Relaxed structures from a DFT study of atomic O adsorbed on Ir(111) precovered with 7.4 O per nm²

They can include metastable forms and reference structures, such as a clean host or a free molecule. Learned potentials proposed many of the starting structures, and made any amorphous part.

A slab (Ir150O13), relaxed in rev-vdW-DF2 with the first 100 atoms held:
163
Lattice="13.643 0 0 -6.8215 11.8152 0 0 0 25" pbc="T T F"
Ir 1.364 0.788 6
Ir 4.093 0.788 6
Ir 6.821 0.788 6
Ir 9.55 0.788 6
Ir 12.279 0.788 6
Ir 0 3.151 6
Ir 2.729 3.151 6
Ir 5.457 3.151 6
Ir 8.186 3.151 6
Ir 10.914 3.151 6
Ir -1.364 5.514 6
Ir 1.364 5.514 6
Ir 4.093 5.514 6
Ir 6.822 5.514 6
Ir 9.55 5.514 6
Ir -2.729 7.877 6
Ir 0 7.877 6
Ir 2.729 7.877 6
Ir 5.457 7.877 6
Ir 8.186 7.877 6
Ir -4.093 10.24 6
Ir -1.364 10.24 6
Ir 1.364 10.24 6
Ir 4.093 10.24 6
Ir 6.822 10.24 6
Ir 0 0 8.228
Ir 2.729 0 8.228
Ir 5.457 0 8.228
Ir 8.186 0 8.228
Ir 10.914 0 8.228
Ir -1.364 2.363 8.228
Ir 1.364 2.363 8.228
Ir 4.093 2.363 8.228
Ir 6.822 2.363 8.228
Ir 9.55 2.363 8.228
Ir -2.729 4.726 8.228
Ir 0 4.726 8.228
Ir 2.729 4.726 8.228
Ir 5.457 4.726 8.228
Ir 8.186 4.726 8.228
Ir -4.093 7.089 8.228
Ir -1.364 7.089 8.228
Ir 1.364 7.089 8.228
Ir 4.093 7.089 8.228
Ir 6.821 7.089 8.228
Ir -5.457 9.452 8.228
Ir -2.729 9.452 8.228
Ir 0 9.452 8.228
Ir 2.729 9.452 8.228
Ir 5.457 9.452 8.228
Ir 0 1.575 10.456
Ir 2.729 1.575 10.456
Ir 5.457 1.575 10.456
Ir 8.186 1.575 10.456
Ir 10.914 1.575 10.456
Ir -1.364 3.938 10.456
Ir 1.364 3.938 10.456
Ir 4.093 3.938 10.456
Ir 6.822 3.938 10.456
Ir 9.55 3.938 10.456
Ir -2.729 6.301 10.456
Ir 0 6.301 10.456
Ir 2.729 6.301 10.456
Ir 5.457 6.301 10.456
Ir 8.186 6.301 10.456
Ir -4.093 8.665 10.456
Ir -1.364 8.665 10.456
Ir 1.364 8.665 10.456
Ir 4.093 8.665 10.456
Ir 6.821 8.665 10.456
Ir -5.457 11.027 10.456
Ir -2.729 11.027 10.456
Ir 0 11.027 10.456
Ir 2.729 11.027 10.456
Ir 5.457 11.027 10.456
Ir 1.364 0.788 12.684
Ir 4.093 0.788 12.684
Ir 6.821 0.788 12.684
Ir 9.55 0.788 12.684
Ir 12.279 0.788 12.684
Ir 0 3.151 12.684
Ir 2.729 3.151 12.684
Ir 5.457 3.151 12.684
Ir 8.186 3.151 12.684
Ir 10.914 3.151 12.684
Ir -1.364 5.514 12.684
Ir 1.364 5.514 12.684
Ir 4.093 5.514 12.684
Ir 6.822 5.514 12.684
Ir 9.55 5.514 12.684
Ir -2.729 7.877 12.684
Ir 0 7.877 12.684
Ir 2.729 7.877 12.684
Ir 5.457 7.877 12.684
Ir 8.186 7.877 12.684
Ir -4.093 10.24 12.684
Ir -1.364 10.24 12.684
Ir 1.364 10.24 12.684
Ir 4.093 10.24 12.684
Ir 6.822 10.24 12.684
Ir 0.008 0 14.938
Ir 2.727 0.002 14.863
Ir 5.443 0.007 14.912
Ir 10.917 -0.001 14.866
Ir 4.089 2.348 14.908
Ir 12.272 2.346 14.912
Ir 1.359 2.382 14.898
Ir 6.827 2.366 14.912
Ir 9.54 2.373 14.911
Ir -2.719 4.727 14.907
Ir 0.004 4.746 14.888
Ir 2.728 4.713 14.918
Ir 5.448 4.743 14.891
Ir 8.169 4.72 14.891
Ir -1.369 7.075 14.92
Ir 1.369 7.094 14.871
Ir 4.095 7.097 14.933
Ir 6.832 7.086 14.898
Ir 9.537 7.096 14.919
Ir -2.717 9.445 14.903
Ir -5.46 9.457 14.93
Ir -0.008 9.463 14.911
Ir 2.735 9.451 14.939
Ir 5.461 9.458 14.872
Ir 1.374 11.807 14.89
Ir 2.717 1.579 17.124
Ir 10.897 1.587 17.1
Ir -1.378 3.929 17.101
Ir 4.058 3.908 17.098
Ir 9.55 3.92 17.096
Ir 2.756 6.282 17.115
Ir 1.356 8.7 17.107
Ir 6.829 8.671 17.141
Ir -2.737 11.03 17.124
Ir -0.033 11.017 17.1
Ir 5.462 11.036 17.138
Ir -0.106 1.542 17.183
Ir 5.345 1.52 17.182
Ir 8.198 1.641 17.18
Ir 1.4 3.922 17.176
Ir 6.824 3.885 17.179
Ir -2.68 6.197 17.168
Ir -0.021 6.293 17.21
Ir 5.388 6.288 17.175
Ir 8.199 6.321 17.174
Ir 4.011 8.613 17.209
Ir -4.183 8.657 17.182
Ir -1.325 8.727 17.155
Ir -5.531 10.981 17.206
Ir 2.682 11 17.194
O 6.799 0.736 18.418
O 1.369 0.809 18.417
O 9.591 0.818 18.449
O -0.072 3.162 18.439
O 6.793 5.504 18.418
O -2.739 7.862 18.362
O 5.486 7.912 18.444
O 4.134 10.253 18.436
O 5.356 3.142 18.451
O 9.571 5.408 18.466
O 1.44 5.538 18.456
O 0.062 7.946 18.469
O -4.062 10.278 18.453

A slab (Ir150O13), relaxed in rev-vdW-DF2 with the first 100 atoms held:
163
Lattice="13.643 0 0 -6.8215 11.8152 0 0 0 25" pbc="T T F"
Ir 1.364 0.788 6
Ir 4.093 0.788 6
Ir 6.821 0.788 6
Ir 9.55 0.788 6
Ir 12.279 0.788 6
Ir 0 3.151 6
Ir 2.729 3.151 6
Ir 5.457 3.151 6
Ir 8.186 3.151 6
Ir 10.914 3.151 6
Ir -1.364 5.514 6
Ir 1.364 5.514 6
Ir 4.093 5.514 6
Ir 6.822 5.514 6
Ir 9.55 5.514 6
Ir -2.729 7.877 6
Ir 0 7.877 6
Ir 2.729 7.877 6
Ir 5.457 7.877 6
Ir 8.186 7.877 6
Ir -4.093 10.24 6
Ir -1.364 10.24 6
Ir 1.364 10.24 6
Ir 4.093 10.24 6
Ir 6.822 10.24 6
Ir 0 0 8.228
Ir 2.729 0 8.228
Ir 5.457 0 8.228
Ir 8.186 0 8.228
Ir 10.914 0 8.228
Ir -1.364 2.363 8.228
Ir 1.364 2.363 8.228
Ir 4.093 2.363 8.228
Ir 6.822 2.363 8.228
Ir 9.55 2.363 8.228
Ir -2.729 4.726 8.228
Ir 0 4.726 8.228
Ir 2.729 4.726 8.228
Ir 5.457 4.726 8.228
Ir 8.186 4.726 8.228
Ir -4.093 7.089 8.228
Ir -1.364 7.089 8.228
Ir 1.364 7.089 8.228
Ir 4.093 7.089 8.228
Ir 6.821 7.089 8.228
Ir -5.457 9.452 8.228
Ir -2.729 9.452 8.228
Ir 0 9.452 8.228
Ir 2.729 9.452 8.228
Ir 5.457 9.452 8.228
Ir 0 1.575 10.456
Ir 2.729 1.575 10.456
Ir 5.457 1.575 10.456
Ir 8.186 1.575 10.456
Ir 10.914 1.575 10.456
Ir -1.364 3.938 10.456
Ir 1.364 3.938 10.456
Ir 4.093 3.938 10.456
Ir 6.822 3.938 10.456
Ir 9.55 3.938 10.456
Ir -2.729 6.301 10.456
Ir 0 6.301 10.456
Ir 2.729 6.301 10.456
Ir 5.457 6.301 10.456
Ir 8.186 6.301 10.456
Ir -4.093 8.665 10.456
Ir -1.364 8.665 10.456
Ir 1.364 8.665 10.456
Ir 4.093 8.665 10.456
Ir 6.821 8.665 10.456
Ir -5.457 11.027 10.456
Ir -2.729 11.027 10.456
Ir 0 11.027 10.456
Ir 2.729 11.027 10.456
Ir 5.457 11.027 10.456
Ir 1.364 0.788 12.684
Ir 4.093 0.788 12.684
Ir 6.821 0.788 12.684
Ir 9.55 0.788 12.684
Ir 12.279 0.788 12.684
Ir 0 3.151 12.684
Ir 2.729 3.151 12.684
Ir 5.457 3.151 12.684
Ir 8.186 3.151 12.684
Ir 10.914 3.151 12.684
Ir -1.364 5.514 12.684
Ir 1.364 5.514 12.684
Ir 4.093 5.514 12.684
Ir 6.822 5.514 12.684
Ir 9.55 5.514 12.684
Ir -2.729 7.877 12.684
Ir 0 7.877 12.684
Ir 2.729 7.877 12.684
Ir 5.457 7.877 12.684
Ir 8.186 7.877 12.684
Ir -4.093 10.24 12.684
Ir -1.364 10.24 12.684
Ir 1.364 10.24 12.684
Ir 4.093 10.24 12.684
Ir 6.822 10.24 12.684
Ir 0.006 0.011 14.917
Ir 2.72 0.006 14.858
Ir 5.446 0 14.926
Ir 8.183 0.003 14.861
Ir 6.822 2.348 14.912
Ir 1.362 2.351 14.914
Ir 4.09 2.385 14.898
Ir 9.562 2.374 14.914
Ir 12.27 2.367 14.921
Ir -2.715 4.721 14.89
Ir 0.008 4.729 14.868
Ir 2.726 4.729 14.933
Ir 5.454 4.745 14.891
Ir 8.172 4.724 14.905
Ir -4.083 7.096 14.92
Ir -1.377 7.079 14.896
Ir 1.367 7.092 14.94
Ir 4.09 7.091 14.869
Ir 6.821 7.073 14.922
Ir 0.007 9.444 14.895
Ir 8.161 9.444 14.903
Ir -2.742 9.466 14.912
Ir 2.744 9.459 14.925
Ir 5.455 9.457 14.927
Ir 4.079 11.809 14.896
Ir 2.728 1.578 17.122
Ir 8.193 1.589 17.101
Ir 1.397 3.914 17.108
Ir 6.846 3.926 17.1
Ir 9.556 3.928 17.099
Ir 0.002 6.322 17.112
Ir -1.375 8.661 17.063
Ir -5.459 11.033 17.124
Ir -0.023 11.022 17.109
Ir 5.473 11.017 17.115
Ir 0.094 1.527 17.181
Ir 5.556 1.526 17.181
Ir 10.897 1.65 17.188
Ir -1.373 3.915 17.209
Ir 4.057 3.913 17.168
Ir 2.641 6.243 17.208
Ir 8.144 6.195 17.163
Ir -2.711 6.341 17.18
Ir 5.481 6.283 17.206
Ir -4.016 8.68 17.167
Ir 1.275 8.655 17.151
Ir 4.122 8.736 17.207
Ir 6.78 8.722 17.159
Ir -2.68 11 17.191
Ir 2.742 11.019 17.203
O 8.197 7.865 18.348
O 12.291 0.739 18.424
O 4.077 0.814 18.424
O 5.523 3.151 18.422
O 2.692 7.889 18.401
O 1.263 10.251 18.45
O 9.488 0.844 18.462
O 0.096 3.152 18.452
O 9.544 5.432 18.459
O 4.052 5.486 18.457
O -1.298 5.559 18.455
O 5.472 7.91 18.49
O -4.127 10.282 18.453

A slab (Ir150O13), relaxed in rev-vdW-DF2 with the first 100 atoms held:
163
Lattice="13.643 0 0 -6.8215 11.8152 0 0 0 25" pbc="T T F"
Ir 1.364 0.788 6
Ir 4.093 0.788 6
Ir 6.821 0.788 6
Ir 9.55 0.788 6
Ir 12.279 0.788 6
Ir 0 3.151 6
Ir 2.729 3.151 6
Ir 5.457 3.151 6
Ir 8.186 3.151 6
Ir 10.914 3.151 6
Ir -1.364 5.514 6
Ir 1.364 5.514 6
Ir 4.093 5.514 6
Ir 6.822 5.514 6
Ir 9.55 5.514 6
Ir -2.729 7.877 6
Ir 0 7.877 6
Ir 2.729 7.877 6
Ir 5.457 7.877 6
Ir 8.186 7.877 6
Ir -4.093 10.24 6
Ir -1.364 10.24 6
Ir 1.364 10.24 6
Ir 4.093 10.24 6
Ir 6.822 10.24 6
Ir 0 0 8.228
Ir 2.729 0 8.228
Ir 5.457 0 8.228
Ir 8.186 0 8.228
Ir 10.914 0 8.228
Ir -1.364 2.363 8.228
Ir 1.364 2.363 8.228
Ir 4.093 2.363 8.228
Ir 6.822 2.363 8.228
Ir 9.55 2.363 8.228
Ir -2.729 4.726 8.228
Ir 0 4.726 8.228
Ir 2.729 4.726 8.228
Ir 5.457 4.726 8.228
Ir 8.186 4.726 8.228
Ir -4.093 7.089 8.228
Ir -1.364 7.089 8.228
Ir 1.364 7.089 8.228
Ir 4.093 7.089 8.228
Ir 6.821 7.089 8.228
Ir -5.457 9.452 8.228
Ir -2.729 9.452 8.228
Ir 0 9.452 8.228
Ir 2.729 9.452 8.228
Ir 5.457 9.452 8.228
Ir 0 1.575 10.456
Ir 2.729 1.575 10.456
Ir 5.457 1.575 10.456
Ir 8.186 1.575 10.456
Ir 10.914 1.575 10.456
Ir -1.364 3.938 10.456
Ir 1.364 3.938 10.456
Ir 4.093 3.938 10.456
Ir 6.822 3.938 10.456
Ir 9.55 3.938 10.456
Ir -2.729 6.301 10.456
Ir 0 6.301 10.456
Ir 2.729 6.301 10.456
Ir 5.457 6.301 10.456
Ir 8.186 6.301 10.456
Ir -4.093 8.665 10.456
Ir -1.364 8.665 10.456
Ir 1.364 8.665 10.456
Ir 4.093 8.665 10.456
Ir 6.821 8.665 10.456
Ir -5.457 11.027 10.456
Ir -2.729 11.027 10.456
Ir 0 11.027 10.456
Ir 2.729 11.027 10.456
Ir 5.457 11.027 10.456
Ir 1.364 0.788 12.684
Ir 4.093 0.788 12.684
Ir 6.821 0.788 12.684
Ir 9.55 0.788 12.684
Ir 12.279 0.788 12.684
Ir 0 3.151 12.684
Ir 2.729 3.151 12.684
Ir 5.457 3.151 12.684
Ir 8.186 3.151 12.684
Ir 10.914 3.151 12.684
Ir -1.364 5.514 12.684
Ir 1.364 5.514 12.684
Ir 4.093 5.514 12.684
Ir 6.822 5.514 12.684
Ir 9.55 5.514 12.684
Ir -2.729 7.877 12.684
Ir 0 7.877 12.684
Ir 2.729 7.877 12.684
Ir 5.457 7.877 12.684
Ir 8.186 7.877 12.684
Ir -4.093 10.24 12.684
Ir -1.364 10.24 12.684
Ir 1.364 10.24 12.684
Ir 4.093 10.24 12.684
Ir 6.822 10.24 12.684
Ir 5.47 0.014 14.913
Ir 10.9 0.012 14.916
Ir 13.634 0.007 14.911
Ir -1.355 2.356 14.896
Ir 1.365 2.378 14.889
Ir 4.079 2.366 14.909
Ir 6.823 2.364 14.867
Ir 9.546 2.36 14.868
Ir -0.02 4.726 14.891
Ir 2.728 4.718 14.918
Ir 5.467 4.734 14.919
Ir 8.19 4.72 14.941
Ir 10.907 4.724 14.934
Ir -1.351 7.097 14.917
Ir 1.375 7.102 14.905
Ir 4.081 7.095 14.921
Ir 6.812 7.079 14.899
Ir 9.546 7.079 14.87
Ir -2.748 9.441 14.887
Ir -0.015 9.447 14.891
Ir 8.183 9.447 14.929
Ir 2.739 9.452 14.888
Ir 5.473 9.452 14.896
Ir -4.082 11.811 14.895
Ir 1.365 11.809 14.932
Ir 2.739 1.565 17.115
Ir 5.432 1.582 17.102
Ir 8.179 1.568 17.14
Ir 10.912 1.581 17.122
Ir -2.693 6.292 17.115
Ir 8.189 6.282 17.138
Ir 0.005 6.351 17.1
Ir 1.364 8.67 17.121
Ir -5.444 11.028 17.102
Ir -2.731 11.041 17.09
Ir 5.468 11.073 17.106
Ir -0.017 1.518 17.175
Ir 1.396 3.943 17.177
Ir 4.031 3.866 17.166
Ir -1.387 4 17.179
Ir 6.83 3.999 17.198
Ir 9.565 4.03 17.212
Ir 5.495 6.292 17.155
Ir 2.678 6.403 17.171
Ir -4.12 8.719 17.205
Ir -1.332 8.654 17.167
Ir 4.053 8.691 17.169
Ir 6.849 8.732 17.186
Ir -0.015 11.136 17.188
Ir 2.737 11.14 17.191
O -0.013 3.148 18.412
O 5.452 3.096 18.447
O 8.197 3.105 18.436
O 4.06 5.511 18.388
O -2.726 7.832 18.433
O 5.465 7.91 18.423
O 1.358 10.223 18.416
O -1.407 10.302 18.437
O 4.136 10.328 18.445
O 1.439 0.74 18.457
O 10.902 3.108 18.452
O 1.293 5.589 18.461
O 8.185 7.808 18.462

A slab (Ir150O13), relaxed in rev-vdW-DF2 with the first 100 atoms held:
163
Lattice="13.643 0 0 -6.8215 11.8152 0 0 0 25" pbc="T T F"
Ir 1.364 0.788 6
Ir 4.093 0.788 6
Ir 6.821 0.788 6
Ir 9.55 0.788 6
Ir 12.279 0.788 6
Ir 0 3.151 6
Ir 2.729 3.151 6
Ir 5.457 3.151 6
Ir 8.186 3.151 6
Ir 10.914 3.151 6
Ir -1.364 5.514 6
Ir 1.364 5.514 6
Ir 4.093 5.514 6
Ir 6.822 5.514 6
Ir 9.55 5.514 6
Ir -2.729 7.877 6
Ir 0 7.877 6
Ir 2.729 7.877 6
Ir 5.457 7.877 6
Ir 8.186 7.877 6
Ir -4.093 10.24 6
Ir -1.364 10.24 6
Ir 1.364 10.24 6
Ir 4.093 10.24 6
Ir 6.822 10.24 6
Ir 0 0 8.228
Ir 2.729 0 8.228
Ir 5.457 0 8.228
Ir 8.186 0 8.228
Ir 10.914 0 8.228
Ir -1.364 2.363 8.228
Ir 1.364 2.363 8.228
Ir 4.093 2.363 8.228
Ir 6.822 2.363 8.228
Ir 9.55 2.363 8.228
Ir -2.729 4.726 8.228
Ir 0 4.726 8.228
Ir 2.729 4.726 8.228
Ir 5.457 4.726 8.228
Ir 8.186 4.726 8.228
Ir -4.093 7.089 8.228
Ir -1.364 7.089 8.228
Ir 1.364 7.089 8.228
Ir 4.093 7.089 8.228
Ir 6.821 7.089 8.228
Ir -5.457 9.452 8.228
Ir -2.729 9.452 8.228
Ir 0 9.452 8.228
Ir 2.729 9.452 8.228
Ir 5.457 9.452 8.228
Ir 0 1.575 10.456
Ir 2.729 1.575 10.456
Ir 5.457 1.575 10.456
Ir 8.186 1.575 10.456
Ir 10.914 1.575 10.456
Ir -1.364 3.938 10.456
Ir 1.364 3.938 10.456
Ir 4.093 3.938 10.456
Ir 6.822 3.938 10.456
Ir 9.55 3.938 10.456
Ir -2.729 6.301 10.456
Ir 0 6.301 10.456
Ir 2.729 6.301 10.456
Ir 5.457 6.301 10.456
Ir 8.186 6.301 10.456
Ir -4.093 8.665 10.456
Ir -1.364 8.665 10.456
Ir 1.364 8.665 10.456
Ir 4.093 8.665 10.456
Ir 6.821 8.665 10.456
Ir -5.457 11.027 10.456
Ir -2.729 11.027 10.456
Ir 0 11.027 10.456
Ir 2.729 11.027 10.456
Ir 5.457 11.027 10.456
Ir 1.364 0.788 12.684
Ir 4.093 0.788 12.684
Ir 6.821 0.788 12.684
Ir 9.55 0.788 12.684
Ir 12.279 0.788 12.684
Ir 0 3.151 12.684
Ir 2.729 3.151 12.684
Ir 5.457 3.151 12.684
Ir 8.186 3.151 12.684
Ir 10.914 3.151 12.684
Ir -1.364 5.514 12.684
Ir 1.364 5.514 12.684
Ir 4.093 5.514 12.684
Ir 6.822 5.514 12.684
Ir 9.55 5.514 12.684
Ir -2.729 7.877 12.684
Ir 0 7.877 12.684
Ir 2.729 7.877 12.684
Ir 5.457 7.877 12.684
Ir 8.186 7.877 12.684
Ir -4.093 10.24 12.684
Ir -1.364 10.24 12.684
Ir 1.364 10.24 12.684
Ir 4.093 10.24 12.684
Ir 6.822 10.24 12.684
Ir 5.47 0.009 14.916
Ir 10.898 0.009 14.914
Ir -1.349 2.37 14.922
Ir 1.362 2.361 14.931
Ir 4.071 2.361 14.894
Ir 6.81 2.382 14.914
Ir 9.558 2.36 14.896
Ir -0.014 4.718 14.898
Ir 2.736 4.731 14.916
Ir 5.454 4.747 14.893
Ir 8.179 4.727 14.937
Ir 10.91 4.73 14.864
Ir -1.353 7.098 14.91
Ir 1.355 7.089 14.92
Ir 4.089 7.077 14.921
Ir 6.822 7.092 14.864
Ir 9.551 7.074 14.908
Ir 0.013 9.446 14.885
Ir 2.748 9.445 14.902
Ir -2.744 9.45 14.904
Ir 5.458 9.451 14.933
Ir 8.164 9.461 14.91
Ir -4.084 11.805 14.9
Ir 1.35 11.806 14.893
Ir 6.82 11.811 14.868
Ir 8.176 1.577 17.068
Ir 1.375 3.917 17.121
Ir 9.537 3.936 17.108
Ir 4.088 3.956 17.127
Ir -2.723 6.333 17.104
Ir -4.09 8.674 17.069
Ir -1.37 8.66 17.092
Ir -5.453 11.013 17.122
Ir 5.423 11.03 17.105
Ir 2.727 11.057 17.106
Ir 10.841 1.549 17.165
Ir 0.021 1.634 17.213
Ir 2.69 1.626 17.183
Ir 5.528 1.595 17.168
Ir -1.347 3.925 17.209
Ir 6.875 3.901 17.18
Ir 2.78 6.229 17.166
Ir 5.45 6.299 17.202
Ir 8.299 6.279 17.205
Ir -0.027 6.371 17.186
Ir 1.323 8.66 17.179
Ir 4.129 8.73 17.165
Ir 6.833 8.768 17.219
Ir -2.753 10.944 17.151
Ir 0.02 11.078 17.18
O 12.261 0.745 18.429
O 4.103 0.779 18.366
O 1.356 5.449 18.439
O 6.882 5.493 18.433
O 2.75 7.871 18.398
O 8.27 7.93 18.448
O 1.36 0.711 18.467
O 5.421 3.192 18.451
O 10.82 3.16 18.452
O -1.434 5.573 18.46
O 5.472 7.928 18.471
O -1.373 10.16 18.455
O 1.424 10.295 18.456
